Relaxed crystal structures

TbNiSi2 (Cmcm), relaxed in PBE:
{"group": "Cmcm", "cell": {"a": 4.025, "b": 16.383, "c": 3.988}, "sites": [["Tb", "4c", 0, 0.1057, 0.25], ["Ni", "4c", 0, 0.3214, 0.25], ["Si", "4c", 0, 0.4597, 0.25], ["Si", "4c", 0, 0.7502, 0.25]]}

TbNiSi (Pnma), relaxed in PBE:
{"group": "Pnma", "cell": {"a": 6.931, "b": 4.176, "c": 7.165}, "sites": [["Tb", "4c", -0.01, 0.25, 0.6997], ["Ni", "4c", 0.1852, 0.25, 0.0823], ["Si", "4c", 0.3103, 0.25, 0.4115]]}

LaNi2Si2 (I4/mmm), relaxed in PBE:
{"group": "I4/mmm", "cell": {"a": 4.123, "c": 9.681}, "sites": [["La", "2a", 0, 0, 0], ["Ni", "4d", 0, 0.5, 0.25], ["Si", "4e", 0, 0, 0.3667]]}

NbNiSi (Pnma), relaxed in PBE:
{"group": "Pnma", "cell": {"a": 6.243, "b": 3.69, "c": 7.104}, "sites": [["Nb", "4c", 0.0198, 0.25, 0.6755], ["Ni", "4c", 0.1519, 0.25, 0.0664], ["Si", "4c", 0.2795, 0.25, 0.3818]]}

Nb3Ni2Si3 (Cmcm), no spin, relaxed in PBE:
{"group": "Cmcm", "cell": {"a": 3.695, "b": 9.697, "c": 12.617}, "sites": [["Nb", "8f", 0, 0.4375, 0.117], ["Nb", "4c", 0, 0.1299, 0.25], ["Ni", "8f", 0, 0.2778, 0.5954], ["Si", "8f", 0, 0.1149, 0.0386], ["Si", "4c", 0, 0.8452, 0.25]]}

Ta3Ni2Si3 (Cmcm), no spin, relaxed in PBE:
{"group": "Cmcm", "cell": {"a": 3.696, "b": 9.636, "c": 12.581}, "sites": [["Ta", "8f", 0, 0.4383, 0.1174], ["Ta", "4c", 0, 0.1294, 0.25], ["Ni", "8f", 0, 0.2775, 0.597], ["Si", "8f", 0, 0.1157, 0.0384], ["Si", "4c", 0, 0.8464, 0.25]]}

Ba2NiSi3 (P-62m), relaxed in PBE:
{"group": "P-62m", "cell": {"a": 11.807, "c": 4.012}, "sites": [["Ba", "3f", 0.3226, 0, 0], ["Ba", "3g", 0.6556, 0, 0.5], ["Ni", "1b", 0, 0, 0.5], ["Ni", "2c", "1/3", "2/3", 0], ["Si", "3f", 0.8825, 0, 0], ["Si", "6k", 0.2189, 0.5468, 0.5]]}

Ba2NiSi3 (P-62m), no spin, relaxed in PBE:
{"group": "P-62m", "cell": {"a": 11.949, "c": 4.004}, "sites": [["Ba", "3f", 0.2571, 0, 0], ["Ba", "3g", 0.592, 0, 0.5], ["Ni", "1a", 0, 0, 0], ["Ni", "2d", "1/3", "2/3", 0.5], ["Si", "3g", 0.8825, 0, 0.5], ["Si", "6j", 0.2627, 0.5327, 0]]}

PrNi2Si2 (I4/mmm), relaxed in PBE:
{"group": "I4/mmm", "cell": {"a": 4.08, "c": 9.654}, "sites": [["Pr", "2a", 0, 0, 0], ["Ni", "4d", 0, 0.5, 0.25], ["Si", "4e", 0, 0, 0.3683]]}
